Relaxed structures: R-3m Ca2PI(0001) on P63/m Si3N4(10-10)

4 cells of Ca2PI(0001) on 3 of Si3N4(10-10), with [1-100] along [1-210]; the film is strained by +2.3% and +1.5% in the plane and −1.5% along its normal. The learned potential PET-MAD placed the film on the substrate, for up to three pairs of terminations. DFT then relaxed up to 6 Å on each side of the interface, with the rest of the substrate held and the rest of the film rigid, and the same atoms of each slab alone.

The interface (24 Ca, 12 I, 72 N, 12 P and 54 Si atoms), relaxed in r2SCAN+rVV10:
174
Lattice="0 7.5971 0 -8.7082 0 0 0 0 56" pbc="T T F"
N -6.529 3.792 7.276
N -3.626 3.792 7.276
N -0.723 3.792 7.276
N -6.533 6.566 7.394
N -3.63 6.566 7.394
N -0.727 6.566 7.394
Si -7.984 7.366 7.456
Si -5.082 7.366 7.456
Si -2.179 7.366 7.456
N -7.983 1.39 7.578
N -5.08 1.39 7.578
N -2.178 1.39 7.578
Si -6.531 2.332 7.982
Si -3.629 2.332 7.982
Si -0.726 2.332 7.982
Si -6.53 5.009 8.35
Si -3.628 5.009 8.35
Si -0.725 5.009 8.35
N -7.982 5.274 9.305
N -5.079 5.274 9.305
N -2.177 5.274 9.305
N -6.531 2.349 9.739
N -3.628 2.349 9.739
N -0.725 2.349 9.739
Si -7.982 2.409 10.681
Si -5.079 2.409 10.681
Si -2.177 2.409 10.681
Si -7.984 5.399 11.042
Si -5.081 5.399 11.042
Si -2.179 5.399 11.042
N -6.533 6.233 11.484
N -3.63 6.233 11.484
N -0.728 6.233 11.484
N -7.983 1.015 11.7
N -5.08 1.015 11.7
N -2.177 1.015 11.7
N -7.983 3.803 11.706
N -5.08 3.803 11.706
N -2.177 3.803 11.706
Si -6.531 0.215 12.193
Si -3.628 0.215 12.193
Si -0.726 0.215 12.193
Si -7.982 3.583 13.428
Si -5.08 3.583 13.428
Si -2.177 3.583 13.428
N -6.531 0 13.907
N -3.628 0 13.907
N -0.726 0 13.907
N -6.531 2.776 13.928
N -3.628 2.776 13.928
N -0.726 2.776 13.928
N -7.982 5.169 14.129
N -5.08 5.169 14.129
N -2.177 5.169 14.129
Si -6.531 6.005 14.578
Si -3.628 6.005 14.578
Si -0.726 6.005 14.578
Si -6.531 1.377 14.951
Si -3.628 1.377 14.951
Si -0.726 1.377 14.951
N -7.982 1.406 15.899
N -5.08 1.406 15.899
N -2.177 1.406 15.899
N -6.531 6.191 16.301
N -3.628 6.191 16.301
N -0.726 6.191 16.301
Si -7.982 6.22 17.25
Si -5.08 6.22 17.25
Si -2.177 6.22 17.25
Si -7.982 1.592 17.622
Si -5.08 1.592 17.622
Si -2.177 1.592 17.622
N -6.531 2.428 18.072
N -3.628 2.428 18.072
N -0.726 2.428 18.072
N -7.982 0 18.293
N -5.08 0 18.293
N -2.177 0 18.293
N -7.982 4.821 18.273
N -5.08 4.821 18.273
N -2.177 4.821 18.273
Si -6.531 4.014 18.772
Si -3.628 4.014 18.772
Si -0.726 4.014 18.772
Si -7.982 7.382 20.008
Si -5.08 7.382 20.008
Si -2.177 7.382 20.008
N -6.531 3.754 20.511
N -3.629 3.776 20.477
N -0.725 3.776 20.477
N -6.531 6.571 20.463
N -3.629 6.568 20.462
N -0.725 6.568 20.462
N -7.988 1.342 20.784
N -5.074 1.342 20.785
N -2.177 1.35 20.773
Si -6.531 2.167 21.218
Si -3.62 2.211 21.22
Si -0.734 2.211 21.221
Si -6.531 5.183 21.481
Si -3.623 5.176 21.484
Si -0.732 5.176 21.484
N -7.983 5.23 22.393
N -5.08 5.23 22.393
N -2.177 5.241 22.409
N -3.61 2.47 22.94
N -0.745 2.47 22.941
N -6.531 2.183 23.047
Si -2.177 2.716 23.936
Si -8.059 2.765 23.97
Si -5.003 2.765 23.97
Si -2.177 5.423 24.146
Si -7.962 5.495 24.118
Si -5.1 5.495 24.118
Si -6.531 0.631 24.296
N -6.531 6.54 24.327
N -3.621 6.412 24.426
N -0.733 6.412 24.425
N -8.007 1.241 24.899
N -5.056 1.241 24.899
N -2.177 3.996 24.948
N -7.943 4.073 24.921
N -5.119 4.073 24.921
Si -3.644 0.361 24.982
Si -0.71 0.361 24.983
N -2.177 1.192 25
I -4.291 7.09 27.623
I -0.071 7.09 27.623
Ca -6.535 0.715 29.503
Ca -4.339 4.596 29.529
Ca -0.023 4.596 29.529
Ca -2.182 0.695 29.58
P -8.706 2.056 30.884
P -4.364 2.056 30.884
P -6.535 5.804 30.916
P -2.181 5.789 30.986
Ca -6.535 3.294 32.276
Ca -2.181 3.278 32.299
Ca -8.7 7.093 32.297
Ca -4.371 7.093 32.297
I -6.535 0.759 34.545
I -2.181 0.759 34.545
I -4.358 4.558 34.545
I -0.004 4.558 34.545
Ca -4.358 2.024 36.801
Ca -0.004 2.024 36.801
Ca -6.535 5.822 36.801
Ca -2.181 5.822 36.801
P -6.535 3.291 38.18
P -2.182 3.291 38.18
P -4.359 7.09 38.18
P -0.004 7.09 38.18
Ca -6.535 0.76 39.559
Ca -2.181 0.76 39.559
Ca -4.358 4.559 39.559
Ca -0.004 4.559 39.559
I -4.358 2.025 41.816
I -0.004 2.025 41.816
I -6.535 5.824 41.816
I -2.181 5.824 41.816
Ca -4.359 7.028 44.031
Ca -0.005 7.028 44.031
Ca -6.536 3.356 44.116
Ca -2.182 3.356 44.116
P -6.538 0.77 45.323
P -2.184 0.77 45.323
P -4.359 4.55 45.566
P -0.005 4.55 45.566
Ca -4.361 1.896 46.744
Ca -0.007 1.896 46.744
Ca -6.535 5.998 46.925
Ca -2.181 5.998 46.925
I -4.359 7.233 48.939
I -0.005 7.233 48.939

The strained slab of R-3m Ca2PI(0001) alone (24 Ca, 12 I and 12 P atoms), relaxed in r2SCAN+rVV10:
48
Lattice="0 7.5971 0 -8.7082 0 0 0 0 34.56" pbc="T T F"
I -4.363 6.881 6.522
I -0.009 6.881 6.523
Ca -6.535 0.522 8.532
Ca -2.182 0.524 8.532
Ca -4.357 4.627 8.722
Ca -0.003 4.627 8.721
P -4.359 1.972 9.891
P -0.005 1.972 9.89
P -6.535 5.755 10.138
P -2.181 5.754 10.139
Ca -6.535 3.165 11.344
Ca -2.181 3.165 11.344
Ca -4.357 7.09 11.429
Ca -0.004 7.09 11.429
I -6.536 0.697 13.644
I -2.182 0.697 13.644
I -4.359 4.495 13.644
I -0.005 4.495 13.644
Ca -4.359 1.961 15.901
Ca -0.005 1.961 15.901
Ca -6.536 5.76 15.901
Ca -2.182 5.76 15.901
P -6.536 3.228 17.28
P -2.182 3.228 17.28
P -4.359 7.027 17.28
P -0.005 7.027 17.28
Ca -6.536 0.697 18.659
Ca -2.182 0.697 18.659
Ca -4.359 4.496 18.659
Ca -0.005 4.496 18.659
I -4.359 1.963 20.915
I -0.005 1.963 20.915
I -6.536 5.761 20.915
I -2.182 5.761 20.915
Ca -4.36 6.965 23.131
Ca -0.006 6.965 23.131
Ca -6.537 3.294 23.216
Ca -2.183 3.294 23.216
P -6.539 0.707 24.423
P -2.185 0.707 24.423
P -4.36 4.487 24.665
P -0.006 4.487 24.665
Ca -4.362 1.834 25.843
Ca -0.008 1.834 25.843
Ca -6.536 5.936 26.024
Ca -2.182 5.936 26.024
I -4.36 7.17 28.038
I -0.006 7.17 28.038
